Relaxed structures: Pm-3m SrTl(110) on Pnma NiSi(001)

3 cells of SrTl(110) on 4 of NiSi(001), with [1-11] along [010]; the film is strained by +3.4% and −4.7% in the plane and +0.1% along its normal. The learned potential PET-MAD placed the film on the substrate, for up to three pairs of terminations. DFT then relaxed up to 6 Å on each side of the interface, with the rest of the substrate held and the rest of the film rigid, and the same atoms of each slab alone.

The interface (40 Ni, 40 Si, 15 Sr and 15 Tl atoms), relaxed in r2SCAN+rVV10:
110
Lattice="6.657 0 0 0 10.218 0 0 0 40.32" pbc="T T F"
Si 2.498 0.936 6.979
Si 5.826 0.936 6.979
Si 2.498 6.045 6.979
Si 5.826 6.045 6.979
Ni 0.832 2.421 7.396
Ni 4.16 2.421 7.396
Ni 0.832 7.53 7.396
Ni 4.16 7.53 7.396
Ni 0.833 5.022 8.058
Ni 4.161 5.022 8.058
Ni 0.833 10.131 8.058
Ni 4.161 10.131 8.058
Si 2.496 3.463 8.533
Si 5.825 3.463 8.533
Si 2.496 8.572 8.533
Si 5.825 8.572 8.533
Si 0.832 1.612 9.551
Si 4.161 1.612 9.551
Si 0.832 6.721 9.551
Si 4.161 6.721 9.551
Ni 2.496 0.024 10.106
Ni 5.825 0.024 10.106
Ni 2.496 5.133 10.106
Ni 5.825 5.133 10.106
Ni 2.496 2.599 10.766
Ni 5.825 2.599 10.766
Ni 2.496 7.708 10.766
Ni 5.825 7.708 10.766
Si 0.833 4.193 11.363
Si 4.161 4.193 11.363
Si 0.833 9.302 11.363
Si 4.161 9.302 11.363
Si 2.496 0.914 12.278
Si 5.825 0.914 12.278
Si 2.496 6.023 12.278
Si 5.825 6.023 12.278
Ni 0.832 2.513 12.866
Ni 4.161 2.513 12.866
Ni 0.832 7.622 12.866
Ni 4.161 7.622 12.866
Ni 0.832 5.068 13.549
Ni 4.161 5.068 13.549
Ni 0.832 10.177 13.549
Ni 4.161 10.177 13.549
Si 2.496 3.469 14.137
Si 5.825 3.469 14.137
Si 2.496 8.578 14.137
Si 5.825 8.578 14.137
Si 0.825 1.623 15.087
Si 4.162 1.632 15.062
Si 0.825 6.737 15.078
Si 4.167 6.729 15.063
Ni 2.511 0.031 15.673
Ni 5.795 0.023 15.693
Ni 2.504 5.148 15.673
Ni 5.826 5.122 15.717
Ni 2.509 2.612 16.291
Ni 5.807 2.563 16.313
Ni 2.511 7.705 16.307
Ni 5.807 7.657 16.299
Si 0.842 4.161 16.949
Si 0.813 9.227 16.866
Si 4.154 4.176 16.995
Si 4.157 9.266 16.985
Si 2.53 1.141 17.936
Si 2.542 6.185 17.916
Si 5.806 0.795 17.991
Si 5.829 5.905 18.012
Ni 0.608 2.488 18.434
Ni 4.38 2.504 18.524
Ni 0.626 7.596 18.454
Ni 4.413 7.612 18.513
Ni 1.078 10.059 18.941
Ni 1.087 4.993 19.094
Ni 3.903 10.089 19.134
Ni 3.941 4.979 19.177
Si 2.443 3.185 19.573
Si 2.503 8.291 19.561
Si 5.854 3.871 19.677
Si 5.864 9.056 19.673
Tl 2.784 6.197 21.393
Sr 6.097 6.61 21.513
Sr 1.731 0.118 21.82
Tl 0.764 3.384 21.885
Tl 5.09 10.217 21.918
Sr 4.116 3.182 22.11
Sr 3.919 8.359 24.613
Sr 6.248 1.594 24.724
Sr 1.769 5.062 24.681
Tl 0.57 8.418 24.736
Tl 5.124 5.05 24.82
Tl 2.901 1.552 24.92
Tl 0.667 3.29 27.547
Sr 3.995 3.29 27.547
Tl 2.886 6.696 27.547
Sr 6.214 6.696 27.547
Sr 1.776 10.102 27.547
Tl 5.105 10.102 27.547
Sr 6.216 1.584 30.335
Sr 1.778 4.99 30.335
Sr 3.997 8.396 30.335
Tl 2.895 1.586 30.584
Tl 5.114 4.992 30.584
Tl 0.676 8.398 30.584
Tl 0.671 3.283 33.08
Tl 2.89 6.689 33.08
Tl 5.109 10.095 33.08
Sr 3.998 3.283 33.408
Sr 6.217 6.689 33.408
Sr 1.779 10.095 33.408

The strained slab of Pm-3m SrTl(110) alone (15 Sr and 15 Tl atoms), relaxed in r2SCAN+rVV10:
30
Lattice="6.657 0 0 0 10.218 0 0 0 25.6" pbc="T T F"
Sr 3.964 3.28 6.936
Sr 6.193 6.681 6.943
Sr 1.751 10.086 6.936
Tl 2.865 6.69 7.249
Tl 0.638 3.269 7.255
Tl 5.08 10.098 7.251
Tl 2.88 1.566 9.761
Tl 5.102 4.965 9.768
Tl 0.664 8.384 9.768
Sr 6.206 1.568 10.021
Sr 1.768 4.977 10.016
Sr 3.989 8.381 10.017
Tl 0.649 3.275 12.803
Sr 3.978 3.275 12.803
Tl 2.868 6.681 12.803
Sr 6.197 6.681 12.803
Sr 1.759 10.087 12.803
Tl 5.087 10.087 12.803
Sr 6.199 1.569 15.591
Sr 1.761 4.975 15.591
Sr 3.98 8.381 15.591
Tl 2.877 1.571 15.841
Tl 5.096 4.977 15.841
Tl 0.658 8.383 15.841
Tl 0.654 3.268 18.337
Tl 2.873 6.674 18.337
Tl 5.092 10.08 18.337
Sr 3.98 3.268 18.664
Sr 6.199 6.674 18.664
Sr 1.761 10.08 18.664
